Relaxed structures: amorphous SiO2/HfO2 with an oxide layer of 50% Ga and 50% Ho

Each slab has the added oxide between SiO2 below and HfO2 above. Learned potentials melted, quenched and relaxed it. DFT then relaxed only its middle, for up to 12 steps.

A slab (Ga4Hf24Ho4O108Si24), relaxed in r2SCAN:
164
Lattice="10.5 0 0 0 10.5 0 0 0 29" pbc="T T F"
O 6.974 1.133 5.306
O 1.548 0.157 5.53
O 4.211 0.313 5.486
O 9.504 0.503 5.496
O 8.792 3.213 5.495
Si 8.408 1.641 5.894
O 10.424 8.464 6.023
O 9.564 5.928 6.144
Si 5.689 0.572 6.156
Si 2.854 0.858 6.202
Si 0.152 10.073 6.189
O 3.076 2.492 6.277
Si 8.686 4.574 6.441
O 7.142 5.053 6.422
O 6.045 9.573 6.651
Si 9.586 7.378 6.921
O 4.683 4.481 7.039
O 8.088 7.968 7.02
O 5.433 1.809 7.193
Si 4.251 2.934 7.339
O 8.391 1.663 7.529
Si 5.97 5.375 7.486
O 5.741 6.997 7.565
Si 6.633 8.383 7.563
O 2.651 0.529 7.812
O 0.215 10.229 7.825
O 0.504 2.255 7.867
O 9.149 4.119 7.935
Si 9.465 2.589 8.331
Si 1.196 0.878 8.446
O 10.138 7.206 8.454
O 3.826 2.789 8.878
O 6.43 4.784 8.922
O 6.766 9.087 9.005
O 9.368 2.468 9.914
O 8.148 6.396 9.913
O 0.982 0.822 10.019
O 5.618 0.843 10.012
Si 9.663 6.958 9.979
Si 4.409 1.959 10.193
Si 6.832 5.555 10.322
Si 6.015 9.756 10.277
O 0.316 6.023 10.636
O 4.655 8.907 10.589
Si 10.212 1.422 10.825
O 5.559 6.457 10.824
O 2.876 6.88 10.944
O 9.509 8.26 10.926
O 3.261 1.114 10.967
O 9.14 0.286 11.114
O 4.728 3.141 11.312
O 2.305 4.364 11.313
Si 4.353 7.459 11.284
Si 1.682 5.872 11.502
O 7.051 9.461 11.517
O 7.31 4.625 11.562
Si 8.692 9.393 11.735
O 0.23 2.126 12.138
Si 3.515 3.804 12.244
Si 3.207 0.946 12.579
O 4.316 7.772 12.906
O 4.768 0.505 13.042
Si 7.761 4.852 13.117
O 1.363 6.142 13.067
O 3.013 2.5 13.174
O 2.161 10.427 13.175
O 4.004 4.886 13.286
O 9.102 9.296 13.306
O 9.307 4.348 13.42
Ga 9.618 2.53 13.459
O 7.904 6.427 13.53
Ga 4.915 9.29 13.774
O 8.166 1.377 13.853
O 6.777 4.05 14.074
Ho 6.037 2.119 14.207
O 6.564 8.777 14.322
Ho 3.225 6.469 14.512
Ho 10.171 6.465 14.584
O 0.582 2.319 14.765
Hf 8.107 10.042 14.908
Ga 6.942 7.049 15.016
Ho 1.427 9.762 15.038
O 1.398 7.683 15.136
O 3.861 9.479 15.283
O 4.249 2.121 15.488
O 6.358 0.463 15.731
O 5.259 6.569 15.725
O 8.614 8.043 15.699
Hf 2.428 2.962 15.765
O 9.813 0.407 15.894
O 2.354 4.894 15.9
O 8.88 3.006 15.952
Si 10.137 1.995 16.084
O 7.905 5.643 16.155
Hf 4.461 0.388 16.54
O 2.262 0.491 16.612
Si 7.997 4.133 16.745
O 10.44 6.175 16.852
O 0.656 2.754 17.131
O 6.668 3.32 17.176
O 3.235 7.719 17.526
Hf 8.803 7.171 17.601
O 6.752 7.957 17.604
O 3.1 2.497 17.713
Hf 5.108 6.63 17.76
O 10.13 8.643 17.831
Hf 1.694 6.28 17.851
Ga 1.613 1.176 18.241
O 8.799 4.452 18.171
O 3.594 5.332 18.275
O 4.774 10.069 18.426
O 10.2 1.167 18.579
O 6.282 5.456 18.841
O 1.197 4.712 19
Hf 10.182 3.215 19.147
Hf 6.693 3.6 19.202
Hf 3.141 8.829 19.219
O 8.034 10.389 19.237
Hf 3.12 3.704 19.276
Hf 6.634 9.082 19.257
O 1.642 10.145 19.301
Hf 9.925 9.778 19.366
O 1.657 7.43 19.607
O 8.379 7.769 19.639
O 4.942 2.75 19.705
O 4.923 7.747 19.693
O 1.554 2.374 19.794
O 8.375 2.595 19.82
O 3.182 3.641 21.366
O 6.693 3.639 21.369
O 10.19 3.64 21.369
O 3.185 8.888 21.361
O 6.693 8.888 21.363
O 10.188 8.889 21.362
O 3.184 1.112 21.561
O 6.69 1.111 21.558
O 10.186 1.112 21.564
O 3.188 6.361 21.562
O 6.686 6.359 21.558
O 10.185 6.36 21.562
Hf 4.937 2.225 21.845
Hf 1.435 7.475 21.843
Hf 4.938 7.475 21.846
Hf 8.437 7.477 21.844
Hf 1.435 2.228 21.853
Hf 8.438 2.229 21.851
Hf 3.185 10.136 22.948
Hf 6.688 10.14 22.948
Hf 10.186 10.137 22.949
Hf 3.185 4.889 22.953
Hf 6.686 4.891 22.952
Hf 10.186 4.89 22.955
O 1.438 3.593 23.329
O 4.933 3.594 23.317
O 8.441 3.595 23.327
O 1.439 8.84 23.318
O 4.938 8.843 23.317
O 8.44 8.843 23.319
O 1.435 0.783 23.379
O 4.937 0.784 23.371
O 8.436 0.786 23.378
O 1.435 6.036 23.376
O 4.938 6.037 23.379
O 8.432 6.038 23.376

A slab (Ga4Hf24Ho4O108Si24), relaxed in r2SCAN:
164
Lattice="10.5 0 0 0 10.5 0 0 0 29" pbc="T T F"
O 3.003 5.303 5.296
O 2.218 7.992 5.33
O 0.328 6.162 5.529
O 0.389 10.054 5.567
Si 1.937 6.441 5.835
O 3.007 0.001 5.859
O 3.948 2.685 5.85
O 8.006 0.011 5.988
Si 4.059 4.326 6.142
O 5.602 4.932 6.077
O 9.13 8.247 6.056
Si 1.809 9.397 6.092
O 8.254 5.712 6.294
Si 9.542 6.713 6.407
Si 9.46 9.825 6.351
Si 3.913 1.186 6.569
O 5.473 0.71 6.725
Si 6.841 5.403 7.074
Si 6.946 0.243 7.231
O 2.064 6.485 7.46
O 3.537 4.511 7.623
O 1.465 8.93 7.655
O 9.767 10.467 7.84
O 6.519 6.773 7.897
O 10.076 6.903 7.934
O 3.166 1.264 8.014
O 7.048 4.171 8.129
O 6.835 9.361 8.101
O 7.665 1.368 8.182
Si 1.074 7.456 8.295
Si 9.141 1.09 8.857
Si 6.793 7.977 8.956
O 10.055 2.446 9.092
O 1.383 4.25 9.062
Si 2.992 4.316 9.12
Si 3.28 1.424 9.586
Si 7.795 4.262 9.636
O 9.368 4.729 9.684
O 5.255 8.314 9.743
O 1.61 7.464 9.829
O 3.57 2.982 9.873
Si 0.123 3.694 9.897
O 4.548 0.472 10
O 3.407 5.558 10.055
O 7.834 7.813 10.143
O 1.89 0.899 10.272
O 8.86 0.54 10.354
O 7.699 2.901 10.481
O 7.092 5.403 10.544
Si 4.515 9.474 10.593
Si 2.447 6.532 10.918
O 3.007 9.389 11.221
Si 8.067 1.574 11.344
Si 7.691 6.688 11.345
O 0.546 3.229 11.366
O 1.202 5.751 11.61
Si 1.751 10.392 11.553
O 6.603 1.028 11.701
O 9.183 6.633 11.963
O 0.529 9.434 11.968
O 5.282 9.37 12.071
O 3.393 7.016 12.161
O 6.644 6.984 12.508
Si 0.015 6.061 12.644
O 8.94 1.78 12.68
Ga 0.2 2.197 12.787
Ga 5.001 7.583 12.82
Si 5.917 0.187 12.87
O 1.721 0.96 12.874
O 10.093 4.713 13.418
O 4.803 1.035 13.673
Ga 0.51 8.851 13.705
O 0.661 7.006 13.794
O 6.959 10.132 13.922
O 4.746 7.765 14.622
O 2.138 8.971 14.644
O 0.226 2.683 14.668
O 9.551 9.168 14.709
Ho 2.937 0.414 14.802
Si 10.279 4.274 14.951
Ho 2.542 6.9 15.32
Ho 6.597 0.919 15.506
O 7.827 7.161 15.572
O 8.828 4.329 15.674
O 1.019 4.987 15.734
Si 8.681 8.521 15.864
O 4.653 0.143 16.153
Hf 5.97 7.586 16.227
O 1.244 0.639 16.278
Ga 10.27 1.733 16.258
O 8.563 1.192 16.36
O 7.325 9.406 16.392
O 4.489 6.162 16.548
O 9.498 8.635 17.308
O 1.994 6.74 17.388
O 10.313 3.237 17.508
Hf 8.246 4.66 17.529
O 6.361 3.624 17.585
O 6.768 6.196 17.796
O 6.507 0.913 17.941
Hf 1.117 4.981 17.913
O 9.759 5.93 17.923
O 3.049 4.191 18.006
O 3.077 1.353 18.059
Hf 4.92 4.958 18.116
O 5.583 8.561 18.127
O 3.055 9.256 18.051
Hf 8.292 10.348 18.106
Hf 4.645 10.454 18.102
Hf 1.464 10.474 18.234
O 10.062 0.743 18.294
O 8.307 3.515 19.25
Ho 2.738 7.544 19.27
Hf 9.887 7.494 19.28
O 0.87 8.85 19.335
Hf 6.517 2.366 19.417
O 8.133 8.794 19.446
Hf 10.029 2.396 19.478
Hf 2.968 2.68 19.528
Hf 6.641 7.422 19.493
O 1.149 3.639 19.615
O 4.851 3.547 19.704
O 4.777 6.337 19.724
O 1.069 6.234 19.812
O 4.843 0.948 19.932
O 1.362 1.13 19.943
O 8.176 1.058 19.911
O 8.226 6.276 19.965
O 9.985 7.452 21.549
O 2.978 2.204 21.568
O 6.475 2.205 21.565
O 9.976 2.206 21.565
O 2.978 7.452 21.552
O 6.481 7.455 21.551
O 6.479 4.926 21.744
O 9.98 4.925 21.749
O 2.981 4.923 21.751
O 2.979 10.177 21.756
O 6.478 10.179 21.759
O 9.981 10.179 21.753
Hf 1.23 0.793 22.047
Hf 8.23 0.794 22.049
Hf 1.231 6.04 22.032
Hf 4.73 6.041 22.03
Hf 8.23 6.043 22.03
Hf 4.729 0.794 22.052
Hf 2.98 3.458 23.15
Hf 6.479 3.461 23.145
Hf 9.978 3.459 23.147
Hf 2.979 8.701 23.14
Hf 6.48 8.703 23.141
Hf 9.981 8.702 23.137
O 1.225 2.159 23.522
O 4.731 2.163 23.525
O 8.227 2.164 23.521
O 1.229 7.404 23.507
O 4.733 7.409 23.503
O 8.232 7.41 23.503
O 1.23 4.602 23.565
O 4.731 4.607 23.566
O 8.227 4.608 23.564
O 1.229 9.846 23.569
O 4.726 9.85 23.574
O 8.233 9.851 23.57

A slab (Ga4Hf24Ho4O108Si24), relaxed in r2SCAN:
164
Lattice="10.5 0 0 0 10.5 0 0 0 29" pbc="T T F"
O 7.656 1.917 5.449
O 2.867 2.865 5.414
O 5.545 3.432 5.381
O 0.218 3.483 5.376
O 0.972 0.906 5.512
O 0.403 8.743 5.569
O 8.999 10.304 5.569
O 10.279 6.094 5.687
O 8.203 4.44 5.785
Si 1.363 2.436 5.903
Si 7.058 3.302 5.997
Si 9.795 4.607 6.136
O 2.228 7.192 6.099
Si 0.024 10.211 6.091
Si 7.805 0.562 6.314
Si 4.264 2.882 6.26
Si 0.621 7.326 6.31
O 6.435 10.212 6.31
O 4.045 9.175 6.559
O 4.459 1.349 6.789
Si 3.308 7.849 7.108
Si 5.028 10.358 7.092
O 4.31 6.599 7.398
O 1.403 2.57 7.524
O 4.238 3.925 7.518
O 6.815 3.069 7.568
O 10.083 4.404 7.748
O 0.079 10.281 7.728
O 8.265 0.832 7.859
O 2.075 5.135 7.929
O 0.199 7.421 7.894
Si 3.682 5.298 8.151
Si 1.043 3.939 8.324
O 2.537 8.238 8.496
O 5.268 10.115 8.672
Si 9.358 0.05 8.78
O 6.572 7.742 9.033
Si 6.983 3.501 9.122
O 7.254 5.114 9.099
Si 1.148 7.742 9.174
O 8.513 9.469 9.616
O 4.055 5.438 9.703
Si 5.669 8.938 9.72
O 10.239 0.96 9.836
O 8.195 2.751 9.919
O 0.937 3.914 9.908
Si 7.182 6.502 9.905
O 5.682 3.117 10.007
O 0.225 8.611 10.145
O 1.588 6.649 10.329
O 4.365 8.074 10.255
O 8.633 6.95 10.451
Si 9.203 8.46 10.709
Si 4.54 6.549 10.761
O 6.099 6.3 11.14
O 6.29 9.549 11.059
Si 0.228 1.01 11.385
Si 8.465 2.655 11.529
Si 0.588 3.809 11.47
Si 5.508 2.821 11.614
O 1.147 10.285 11.742
O 1.088 2.33 11.844
O 9.501 3.897 11.822
O 4.763 1.435 11.896
Si 1.877 6.469 11.894
O 9.226 1.297 12.093
O 3.525 6.431 12.052
O 7.046 2.769 12.272
O 1.329 4.999 12.314
O 9.087 8.8 12.261
O 4.74 3.998 12.351
Ga 5.321 10.319 12.363
Ga 1.992 9.429 13.035
O 1.475 7.519 13.087
O 3.817 9.442 13.155
Ho 4.158 5.164 13.907
O 6.409 10.085 13.891
Ho 8.41 9.492 14.103
O 5.341 6.904 14.525
O 1.2 10.213 14.456
Ho 4.776 9.184 15.05
O 2.34 4.886 15.185
Ho 1.324 6.771 15.443
O 4.745 3.924 15.583
O 7.783 7.847 15.608
O 9.458 0.34 15.739
O 4.304 0.852 15.714
Ga 6.591 6.38 15.692
O 3.027 8.012 15.835
O 10.373 8.432 15.804
Si 0.408 10.017 15.815
Ga 5.407 2.285 15.941
O 7.676 4.977 16.018
Hf 3.014 4.145 16.949
O 6.862 1.961 17.006
O 1.517 10.222 17.033
O 1.903 2.479 17.083
O 10.236 6.119 17.209
O 5.23 6.37 17.275
Hf 8.873 7.972 17.333
O 2.364 6.097 17.442
Hf 3.252 0.899 17.577
O 9.6 2.723 17.57
Hf 8.757 4.612 17.598
O 4.425 9.56 17.552
O 4.367 2.649 17.677
Hf 3.64 7.661 17.717
O 7.329 9.393 17.706
Hf 8.586 0.895 17.758
O 9.73 9.695 17.908
O 7.864 6.53 18.329
O 7.238 4.142 18.836
Hf 0.757 2.646 18.907
O 1.975 4.266 18.909
Hf 5.947 2.596 18.986
Hf 0.901 6.119 18.988
O 2.11 8.063 18.995
Hf 5.925 9.774 19.013
Hf 6.106 5.924 19.059
Hf 0.825 9.691 19.059
O 1.991 0.923 19.218
O 7.211 0.956 19.293
O 4.657 0.857 19.393
O 10.016 4.533 19.433
O 5.052 7.837 19.438
O 10.093 7.793 19.434
O 9.948 0.996 19.467
O 4.828 4.412 19.506
O 0.692 2.651 21.118
O 5.941 2.651 21.116
O 0.694 6.152 21.119
O 5.944 6.153 21.119
O 0.694 9.651 21.118
O 5.944 9.651 21.119
O 3.415 2.649 21.313
O 8.665 2.649 21.312
O 3.414 6.148 21.314
O 8.666 6.148 21.314
O 3.416 9.647 21.314
O 8.665 9.648 21.314
Hf 4.528 0.898 21.601
Hf 9.779 0.898 21.601
Hf 4.529 4.398 21.601
Hf 9.78 4.398 21.602
Hf 4.53 7.898 21.603
Hf 9.779 7.899 21.602
Hf 1.943 2.647 22.702
Hf 7.192 2.647 22.702
Hf 1.943 6.147 22.704
Hf 7.194 6.147 22.703
Hf 1.944 9.645 22.703
Hf 7.193 9.646 22.702
O 0.647 0.9 23.075
O 3.089 0.896 23.124
O 5.897 0.902 23.075
O 8.339 0.896 23.125
O 0.647 4.401 23.076
O 3.089 4.397 23.127
O 5.898 4.401 23.074
O 8.339 4.397 23.126
O 0.647 7.902 23.078
O 3.088 7.894 23.126
O 5.896 7.901 23.077
O 8.338 7.896 23.126

A slab (Ga4Hf24Ho4O108Si24), relaxed in r2SCAN:
164
Lattice="10.5 0 0 0 10.5 0 0 0 29" pbc="T T F"
O 1.528 5.65 5.432
O 10.086 7.745 5.531
O 2.357 2.89 5.633
O 7.409 8.107 5.62
O 4.692 8.739 5.573
O 2.846 0.21 5.681
O 0.362 1.265 5.707
O 3.949 4.829 6.057
Si 0.961 7.053 6.114
O 2.122 8.178 6.052
O 8.904 10.155 6.101
Si 1.901 1.433 6.195
Si 2.369 4.428 6.187
O 8.444 2.309 6.333
O 6.804 4.389 6.346
Si 8.849 8.543 6.253
Si 3.306 9.261 6.279
Si 5.981 8.136 6.383
Si 9.491 1.085 6.553
Si 5.364 5.053 6.827
O 5.612 6.641 6.867
Si 8.04 3.655 7.156
O 9.398 4.539 7.408
O 1.598 4.3 7.643
O 0.579 6.617 7.631
O 6.166 9.104 7.691
O 1.927 1.31 7.828
O 8.875 8.168 7.827
O 3.611 9.394 7.879
O 9.86 1.13 8.14
Si 0.256 5.11 8.146
O 5.057 4.369 8.258
O 7.438 3.297 8.633
Si 4.966 9.235 8.77
Si 0.757 1.27 8.945
Si 6.058 3.75 9.351
Si 8.72 8.198 9.418
O 0.02 5.149 9.743
O 7.822 6.888 9.704
O 4.804 7.923 9.747
O 1.014 10.344 9.693
O 5.087 10.47 9.775
O 5.196 2.55 9.942
O 0.901 2.436 10.016
O 8.034 9.516 10.039
O 10.181 8.111 10.139
O 2.298 8.047 10.304
O 6.423 4.772 10.519
Si 0.999 8.966 10.512
Si 5.51 1.191 10.727
Si 3.725 7.581 10.908
O 7.098 1.174 11.035
Si 7.264 6.064 10.989
Si 10.15 5.224 11.32
O 3.649 5.992 11.264
Si 7.993 10.382 11.426
Si 1.16 2.793 11.57
O 2.541 3.627 11.701
O 8.631 5.538 11.714
O 9.475 0.476 11.761
O 10.463 3.781 12.004
O 6.365 6.902 11.965
O 4.719 1.239 12.125
O 0.617 6.317 12.062
O 1.058 9.398 12.11
O 3.98 8.399 12.329
Si 3.328 4.854 12.36
O 1.22 1.489 12.514
Si 0.247 0.193 12.708
O 7.441 9.574 12.674
O 4.628 4.277 13.17
Ga 5.296 2.429 13.344
Ho 6.079 8.225 13.515
O 2.477 5.589 13.626
Si 0.961 6.343 13.653
Ga 2.904 8.644 13.808
O 10.353 10.424 14.244
O 6.923 2.213 14.266
O 1.299 7.834 14.289
O 10.2 5.819 14.464
O 6.646 6.368 14.728
O 4.325 2.023 14.885
O 3.006 10.125 14.904
O 4.167 7.753 14.97
Ho 4.531 5.466 15.143
O 0.759 2.327 15.286
Hf 8.419 6.005 15.426
Ho 9.193 1.837 15.531
O 6.23 9.491 15.544
O 8.925 7.938 15.833
Hf 2.455 1.734 15.87
Ga 5.942 2.131 15.858
Hf 0.29 9.136 15.913
O 2.973 4.035 15.999
O 8.858 4.068 16.04
O 5.868 4.006 16.232
Hf 4.387 9.456 16.287
Ga 7.745 9.274 16.574
O 9.26 10.329 16.668
O 1.384 0.094 16.809
O 7.196 1.438 17.004
O 4.327 0.831 17.123
O 1.041 7.823 17.273
O 4.334 5.848 17.489
O 7.834 5.897 17.51
Hf 2.681 4.366 17.831
O 9.677 2.326 17.938
Hf 9.331 4.247 17.943
O 0.728 5.036 17.87
O 2.25 2.405 17.963
O 3.952 8.675 18.049
Hf 6.051 4.606 18.069
O 6.966 8.657 18.125
Ho 0.671 0.852 18.695
O 4.483 3.504 18.753
Hf 7.777 1.503 18.946
O 7.533 3.53 18.867
Hf 0.603 6.885 18.932
Hf 4.109 1.493 19.017
Hf 4.24 7.113 19.072
Hf 7.941 7.304 19.122
O 9.639 8.212 19.107
O 5.951 0.782 19.545
O 2.542 6.073 19.469
O 6.012 6.144 19.532
O 2.588 0.413 19.647
O 9.277 0.436 19.646
O 9.43 5.697 19.554
O 0.719 1.845 21.222
O 4.22 1.843 21.224
O 7.722 1.846 21.224
O 0.722 7.093 21.222
O 4.221 7.094 21.219
O 7.721 7.096 21.221
O 0.725 4.567 21.418
O 4.223 4.567 21.419
O 7.723 4.569 21.417
O 0.727 9.818 21.42
O 4.223 9.817 21.419
O 7.723 9.819 21.418
Hf 2.476 0.432 21.709
Hf 5.973 0.432 21.709
Hf 9.475 0.432 21.706
Hf 2.474 5.682 21.706
Hf 5.973 5.682 21.705
Hf 9.474 5.682 21.704
Hf 0.724 3.095 22.807
Hf 4.223 3.097 22.808
Hf 7.724 3.097 22.807
Hf 0.725 8.345 22.806
Hf 4.223 8.344 22.806
Hf 7.722 8.346 22.806
O 2.471 1.804 23.179
O 5.973 1.804 23.179
O 9.474 1.8 23.179
O 2.474 4.245 23.236
O 5.974 4.244 23.233
O 9.474 4.241 23.229
O 2.475 7.053 23.176
O 5.972 7.052 23.176
O 9.472 7.05 23.176
O 2.474 9.494 23.238
O 5.973 9.493 23.234
O 9.474 9.49 23.23

A slab (Ga4Hf24Ho4O108Si24), relaxed in r2SCAN:
164
Lattice="10.5 0 0 0 10.5 0 0 0 29" pbc="T T F"
O 2.196 9.582 5.252
O 3.457 1.497 5.391
O 4.907 9.695 5.41
O 2.229 6.995 5.537
O 3.56 4.339 5.634
O 10.252 8.343 5.767
Si 3.481 10.419 5.822
Si 1.383 8.343 5.971
O 7.583 8.795 6.022
Si 3.714 2.834 6.321
Si 2.72 5.62 6.301
O 10.402 2.577 6.532
Si 6.082 9.27 6.487
O 9.355 0.16 6.607
O 1.267 4.969 6.621
Si 9.071 9.065 6.678
O 5.261 2.635 6.841
O 6.335 0.138 7.302
Si 0.986 3.529 7.295
Si 9.438 1.567 7.388
O 2.467 2.821 7.418
O 5.471 8.047 7.351
O 7.912 2.169 7.54
O 3.667 6.087 7.547
O 3.37 10.364 7.462
O 1.453 8.596 7.576
Si 6.341 1.71 7.657
O 9.073 8.654 8.266
Si 4.519 7.212 8.359
Si 2.511 9.425 8.48
O 0.241 3.894 8.669
O 10.253 1.353 8.782
O 9.43 6.233 9.007
O 3.45 8.221 9.07
O 5.881 1.797 9.207
O 5.369 6.509 9.537
Si 9.001 7.693 9.542
O 1.798 10.326 9.582
Si 9.991 4.872 9.676
Si 0.806 1.05 9.969
O 8.818 3.899 10.202
O 7.548 7.737 10.246
O 1.687 2.369 10.285
O 10.147 8.046 10.648
Si 5.52 2.122 10.726
O 4.183 3.044 10.821
Si 6.341 6.787 10.824
O 0.393 5.468 10.897
O 7.032 5.401 11.314
O 0.113 0.606 11.357
Si 2.711 2.779 11.467
O 6.764 2.804 11.457
Si 7.818 4.006 11.46
O 5.272 0.784 11.631
Si 0.289 6.918 11.633
O 1.783 7.403 12.034
O 3.475 9.463 11.985
O 5.595 7.331 12.127
O 2.859 1.477 12.439
O 2.175 3.959 12.385
Si 4.022 0.37 12.554
O 8.652 3.892 12.825
Si 0.139 0.263 12.921
Si 2.426 8.604 12.86
O 9.897 6.804 12.964
O 9.231 9.971 13.135
O 1.319 9.704 13.425
Ga 9.193 5.358 13.727
O 0.237 1.538 13.881
Ga 1.964 4.302 14.11
O 4.325 0.276 14.17
Ho 5.348 7.247 14.191
O 3.239 8.136 14.184
O 6.93 8.996 14.205
Si 8.434 9.515 14.426
O 3.428 5.384 14.501
O 0.164 4.473 14.602
O 7.667 5.689 14.71
Ga 10.124 2.75 15.037
O 9.266 8.446 15.321
O 8.202 0.338 15.428
Ho 6.009 0.007 15.48
O 8.446 3.006 15.823
O 2.313 3.302 15.796
Ho 3.04 9.665 15.758
O 5.034 8.692 16.062
O 5.436 3.287 16.172
Hf 7.128 4.549 16.188
Hf 3.892 4.61 16.223
O 5.487 6.013 16.251
O 1.223 8.729 16.396
Si 10.141 8.685 16.62
O 0.045 1.827 16.712
Hf 8.554 1.42 17.209
O 3.757 0.792 17.449
O 9.703 9.961 17.527
O 6.624 0.575 17.56
Hf 1.611 2.637 17.743
O 3.312 6.029 17.662
O 10.008 7.408 17.654
O 0.466 4.242 17.769
O 7.665 5.64 17.762
Hf 5.138 7.441 17.814
O 3.443 8.679 17.954
O 7.142 3.062 18.064
O 3.562 3.459 18.056
O 6.995 8.333 18.068
Hf 5.25 2.181 18.203
Ho 1.707 7.402 18.207
Ga 8.428 7.291 18.63
O 1.523 0.85 18.979
O 8.662 0.874 19.266
O 5.327 5.926 19.258
Hf 3.415 10.173 19.307
Hf 6.878 9.968 19.403
Hf 7.17 4.595 19.477
Hf 3.488 4.897 19.519
Hf 10.359 10.294 19.522
Hf 10.476 4.812 19.578
O 5.18 0.772 19.67
O 1.714 5.984 19.791
O 5.176 8.761 19.812
O 1.602 8.919 19.833
O 1.724 3.425 19.893
O 5.284 3.467 19.91
O 8.812 6.038 19.891
O 8.746 8.82 19.902
O 8.866 3.523 19.984
O 3.488 4.655 21.583
O 6.99 4.657 21.582
O 10.489 4.656 21.582
O 3.485 9.903 21.563
O 6.988 9.904 21.566
O 10.489 9.904 21.564
O 3.493 2.13 21.772
O 6.992 2.132 21.774
O 10.49 2.133 21.773
O 3.49 7.378 21.767
O 6.99 7.378 21.765
O 10.489 7.378 21.765
Hf 1.74 8.495 22.048
Hf 5.24 8.495 22.048
Hf 8.74 8.494 22.049
Hf 1.742 3.247 22.068
Hf 5.241 3.247 22.069
Hf 8.741 3.248 22.068
Hf 3.491 0.656 23.151
Hf 6.992 0.658 23.153
Hf 10.491 0.658 23.151
Hf 3.489 5.915 23.162
Hf 6.989 5.915 23.163
Hf 10.49 5.914 23.161
O 1.738 4.622 23.537
O 5.24 4.623 23.537
O 8.739 4.622 23.537
O 1.741 9.87 23.517
O 5.239 9.869 23.515
O 8.743 9.867 23.516
O 1.741 1.808 23.588
O 5.243 1.807 23.59
O 8.741 1.807 23.59
O 1.739 7.064 23.582
O 5.24 7.065 23.584
O 8.739 7.064 23.583

A slab (Ga4Hf24Ho4O108Si24), relaxed in r2SCAN:
164
Lattice="10.5 0 0 0 10.5 0 0 0 29" pbc="T T F"
O 2.8 1.732 5.205
O 3.78 4.45 5.298
O 2.109 9.531 5.437
O 5.702 6.305 5.553
O 2.849 6.98 5.63
Si 4.111 5.93 5.949
Si 3.501 2.99 5.987
O 8.087 7.658 6.023
Si 2.239 0.499 6.135
O 0.204 7.961 6.335
Si 1.842 8.138 6.279
O 8.111 5.045 6.426
Si 7.133 6.383 6.425
O 4.866 2.257 6.477
O 9.102 10.183 6.54
O 0.777 1.049 6.562
Si 9.228 8.556 6.793
O 8.94 2.442 6.85
Si 9.775 1.052 7.149
O 2.535 3.349 7.252
O 3.264 0.193 7.417
Si 8.142 3.76 7.451
O 4.159 5.885 7.572
O 6.579 3.515 7.729
O 2.259 8.384 7.848
Si 5.511 2.351 7.951
O 6.653 6.576 7.967
O 4.837 8.443 7.981
Si 3.508 9.333 8.311
Si 5.133 6.892 8.416
O 8.918 8.432 8.383
O 6.283 1.079 8.597
O 9.939 0.973 8.769
Si 2.794 3.078 8.821
O 4.367 2.756 9.02
O 8.663 4.085 8.962
O 2.404 1.683 9.643
O 2.069 4.302 9.555
Si 8.527 8.802 9.895
O 6.989 9.397 9.853
O 3.267 9.728 9.866
Si 6.451 0.411 10.038
O 4.819 6.752 9.992
Si 9.289 0.971 10.254
Si 9.072 3.793 10.544
Si 3.409 0.712 10.552
O 9.52 9.901 10.604
O 7.707 1.206 10.657
O 5.052 0.697 10.765
O 9.841 2.354 10.863
O 8.506 7.531 10.884
Si 1.443 4.583 11.025
O 10.333 4.736 10.972
O 7.74 3.982 11.41
O 1.914 6.056 11.479
Si 4.989 6.903 11.585
O 2.151 3.53 12.041
O 6.161 7.882 12.04
O 2.975 1.073 12.079
O 5.234 5.467 12.256
Si 7.764 7.731 12.327
Ga 6.36 4.023 12.517
O 3.747 7.484 12.501
Si 3.226 2.545 12.766
O 4.846 2.909 12.78
Si 2.437 6.582 12.905
O 8.102 9.121 13.027
O 7.965 6.35 13.146
O 1.35 7.516 13.63
O 2.887 5.442 13.959
Ga 7.765 10.427 14.167
O 6.097 0.661 14.36
O 9.293 0.856 14.389
O 2.975 2.533 14.361
O 9.188 3.551 14.355
O 6.622 4.37 14.379
Ho 4.951 5.879 14.581
Hf 8.614 5.432 14.739
O 9.544 7.552 14.799
Si 0.552 7.081 15.001
Ho 5.27 2.526 15.176
O 0.212 5.46 15.187
Si 9.292 2.22 15.252
Ho 1.988 4.055 15.611
Ho 5.207 9.653 15.747
O 7.41 9.509 15.836
O 4.581 7.472 16.003
O 4.129 4.623 16.095
O 4.152 0.933 16.165
O 0.176 2.322 16.18
Ga 8.528 8.173 16.167
O 7.996 2.185 16.282
O 7.595 6.518 16.25
O 1.363 7.507 16.326
O 2.041 5.173 17.64
Hf 4.02 6.32 17.635
O 9.675 8.236 17.567
O 5.678 2.474 17.739
O 2.407 2.579 17.666
O 5.827 10.379 17.829
O 9.326 0.404 17.895
Hf 0.68 1.329 17.887
Hf 7.433 1.284 17.947
O 5.907 5.33 17.94
O 2.219 10.483 17.867
O 9.303 5.511 17.991
Hf 3.982 1.25 18.123
Hf 0.617 6.74 18.138
Ga 7.498 6.304 18.206
O 2.539 7.487 18.58
O 4.999 7.688 18.736
O 7.629 8.002 19.067
O 0.367 2.816 19.195
O 7.738 2.817 19.209
Hf 2.303 3.94 19.295
Hf 5.749 3.889 19.305
Hf 9.318 9.322 19.285
Hf 9.323 4.126 19.439
Hf 5.931 9.139 19.434
Hf 2.177 9.218 19.433
O 4.014 2.701 19.635
O 3.965 5.205 19.652
O 0.414 8.072 19.667
O 7.583 0.029 19.817
O 0.554 0.092 19.809
O 0.618 5.3 19.845
O 4.034 10.322 19.79
O 7.532 5.261 19.895
O 2.297 4.112 21.487
O 5.797 4.111 21.489
O 9.296 4.113 21.49
O 2.297 9.361 21.488
O 5.796 9.361 21.488
O 9.296 9.363 21.487
O 2.297 1.388 21.683
O 5.797 1.389 21.685
O 9.297 1.389 21.684
O 2.297 6.639 21.685
O 5.798 6.638 21.684
O 9.298 6.641 21.681
Hf 0.546 0.276 21.969
Hf 4.047 0.276 21.972
Hf 7.546 0.277 21.972
Hf 0.546 5.526 21.972
Hf 4.047 5.526 21.972
Hf 7.547 5.526 21.972
Hf 2.297 2.862 23.071
Hf 5.797 2.863 23.073
Hf 9.297 2.862 23.073
Hf 2.297 8.112 23.072
Hf 5.798 8.111 23.072
Hf 9.297 8.111 23.07
O 0.55 4.157 23.445
O 4.043 4.157 23.445
O 7.544 4.158 23.447
O 0.545 9.407 23.443
O 4.046 9.406 23.445
O 7.546 9.406 23.445
O 0.546 1.716 23.495
O 4.047 1.716 23.496
O 7.547 1.717 23.497
O 0.546 6.966 23.497
O 4.048 6.966 23.497
O 7.55 6.965 23.497
